Relaxed structures from a DFT study of gaseous HfCl2(OiPr); name: dichloro(isopropoxo)hafnium

They can include metastable forms and fragments. An ion may have rearranged or come apart. Learned potentials proposed many of the starting structures.

The neutral form of HfCl2(OiPr) (3 C, 2 Cl, 7 H, 1 Hf and 1 O atoms, doublet), relaxed in ωB97X-D3(BJ):
14
pbc="F F F"
Hf 0.707 2.24 -1.366
Cl -0.98 3.828 -1.779
Cl 2.806 2.245 -2.428
C 0.797 -1.485 0.206
C 0.033 -0.259 0.689
C -1.475 -0.469 0.717
O 0.337 0.845 -0.154
H 0.469 -1.762 -0.809
H 1.878 -1.283 0.181
H 0.617 -2.34 0.875
H 0.381 0.011 1.702
H -1.738 -1.288 1.404
H -1.843 -0.728 -0.289
H -1.988 0.445 1.052

The cation of HfCl2(OiPr) (3 C, 2 Cl, 7 H, 1 Hf and 1 O atoms, charge +1, singlet), relaxed in ωB97X-D3(BJ):
14
pbc="F F F"
Hf 0.84 2.411 -0.939
Cl -1.093 3.273 -1.792
Cl 2.29 1.744 -2.57
C 0.875 -1.364 0.175
C 0.046 -0.252 0.788
C -1.451 -0.396 0.591
O 0.464 1.015 0.177
H 0.663 -1.463 -0.901
H 1.951 -1.186 0.317
H 0.621 -2.318 0.661
H 0.287 -0.129 1.855
H -1.799 -1.31 1.095
H -1.699 -0.482 -0.479
H -1.995 0.457 1.022

The anion of HfCl2(OiPr) (3 C, 2 Cl, 7 H, 1 Hf and 1 O atoms, charge -1, singlet), relaxed in ωB97X-D3(BJ):
14
pbc="F F F"
Hf 0.71 2.252 -1.389
Cl -1.083 3.823 -1.726
Cl 2.888 2.191 -2.411
C 0.799 -1.479 0.213
C 0.037 -0.241 0.685
C -1.475 -0.469 0.695
O 0.348 0.851 -0.125
H 0.499 -1.734 -0.816
H 1.882 -1.279 0.212
H 0.599 -2.344 0.869
H 0.359 -0.008 1.72
H -1.748 -1.302 1.366
H -1.824 -0.702 -0.324
H -1.993 0.442 1.031

The neutral form of HfCl(OiPr) (3 C, 1 Cl, 7 H, 1 Hf and 1 O atoms, singlet), relaxed in ωB97X-D3(BJ):
13
pbc="F F F"
Hf -2.334 1.699 -0.191
Cl -2.793 4.005 -0.201
C 0.661 -0.746 -1.223
C -0.101 -0.679 0.094
C 0.766 -0.218 1.258
O -1.207 0.198 -0.048
H -0.006 -1.06 -2.04
H 1.078 0.243 -1.473
H 1.492 -1.466 -1.154
H -0.516 -1.676 0.324
H 0.174 -0.162 2.184
H 1.185 0.78 1.05
H 1.601 -0.917 1.421

The cation of HfCl(OiPr) (3 C, 1 Cl, 7 H, 1 Hf and 1 O atoms, charge +1, doublet), relaxed in ωB97X-D3(BJ):
13
pbc="F F F"
Hf -2.927 -0.253 -0.14
Cl -3.131 1.992 0.101
C 0.795 -0.04 -1.268
C 0.277 -0.661 0.015
C 0.613 0.119 1.272
O -1.181 -0.754 -0.083
H 0.488 -0.626 -2.147
H 0.432 0.994 -1.374
H 1.894 -0.015 -1.243
H 0.609 -1.707 0.104
H 0.183 -0.359 2.165
H 0.243 1.154 1.199
H 1.705 0.156 1.4

The anion of HfCl(OiPr) (3 C, 1 Cl, 7 H, 1 Hf and 1 O atoms, charge -1, doublet), relaxed in ωB97X-D3(BJ):
13
pbc="F F F"
Hf -2.164 2.007 -0.181
Cl -3.615 3.968 -0.417
C 0.689 -0.753 -1.209
C -0.08 -0.584 0.104
C 0.866 -0.355 1.285
O -0.984 0.462 0.001
H -0.017 -0.908 -2.039
H 1.266 0.162 -1.422
H 1.383 -1.611 -1.163
H -0.641 -1.525 0.293
H 0.285 -0.233 2.213
H 1.445 0.569 1.125
H 1.567 -1.2 1.41
